Relaxed crystal structures

Sc(OH)F2 (Pmc21), relaxed in r2SCAN:
{"group": "Pmc2_1", "cell": {"a": 4.026, "b": 5.601, "c": 5.598}, "sites": [["Sc", "2a", 0, 0.7554, 0], ["O", "2a", 0, 0.0804, 0.1696], ["F", "2a", 0, 0.428, 0.8214], ["H", "2a", 0, 0.2052, 0.0485], ["F", "2b", 0.5, 0.7229, 0.0098]]}

Sc(CN2)F (Pmmm), relaxed in r2SCAN:
{"group": "Pmmm", "cell": {"a": 3.334, "b": 5.301, "c": 4.041}, "sites": [["Sc", "1a", 0, 0, 0], ["F", "1c", 0, 0, 0.5], ["C", "1f", 0.5, 0.5, 0], ["N", "2o", 0.5, 0.27, 0]]}

Sc(CN2)Cl (Pmma), relaxed in r2SCAN:
{"group": "Pmma", "cell": {"a": 9.738, "b": 3.375, "c": 5.176}, "sites": [["Sc", "2a", 0, 0, 0], ["Cl", "2e", 0.25, 0, 0.1197], ["C", "2d", 0, 0.5, 0.5], ["N", "4j", 0.9759, 0.5, 0.2687]]}

Sc(CN2)Cl (Cmmm), relaxed in r2SCAN:
{"group": "Cmmm", "cell": {"a": 9.562, "b": 10.369, "c": 3.37}, "sites": [["Sc", "4e", 0.25, 0.25, 0], ["Cl", "4i", 0, 0.3215, 0], ["C", "4h", 0.213, 0, 0.5], ["N", "8q", 0.2127, 0.1177, 0.5]]}

Sc(CN2)Br (Pmma), relaxed in r2SCAN:
{"group": "Pmma", "cell": {"a": 10.316, "b": 3.419, "c": 5.158}, "sites": [["Sc", "2a", 0, 0, 0], ["Br", "2e", 0.25, 0, 0.1318], ["C", "2d", 0, 0.5, 0.5], ["N", "4j", 0.9782, 0.5, 0.2674]]}

Sc(CN2)F (P2/m), relaxed in r2SCAN:
{"group": "P2/m", "cell": {"a": 4.04, "b": 3.334, "c": 5.277, "beta": 96.34}, "sites": [["Sc", "1a", 0, 0, 0], ["F", "1d", 0.5, 0, 0], ["C", "1f", 0, 0.5, 0.5], ["N", "2n", 0.0327, 0.5, 0.273]]}
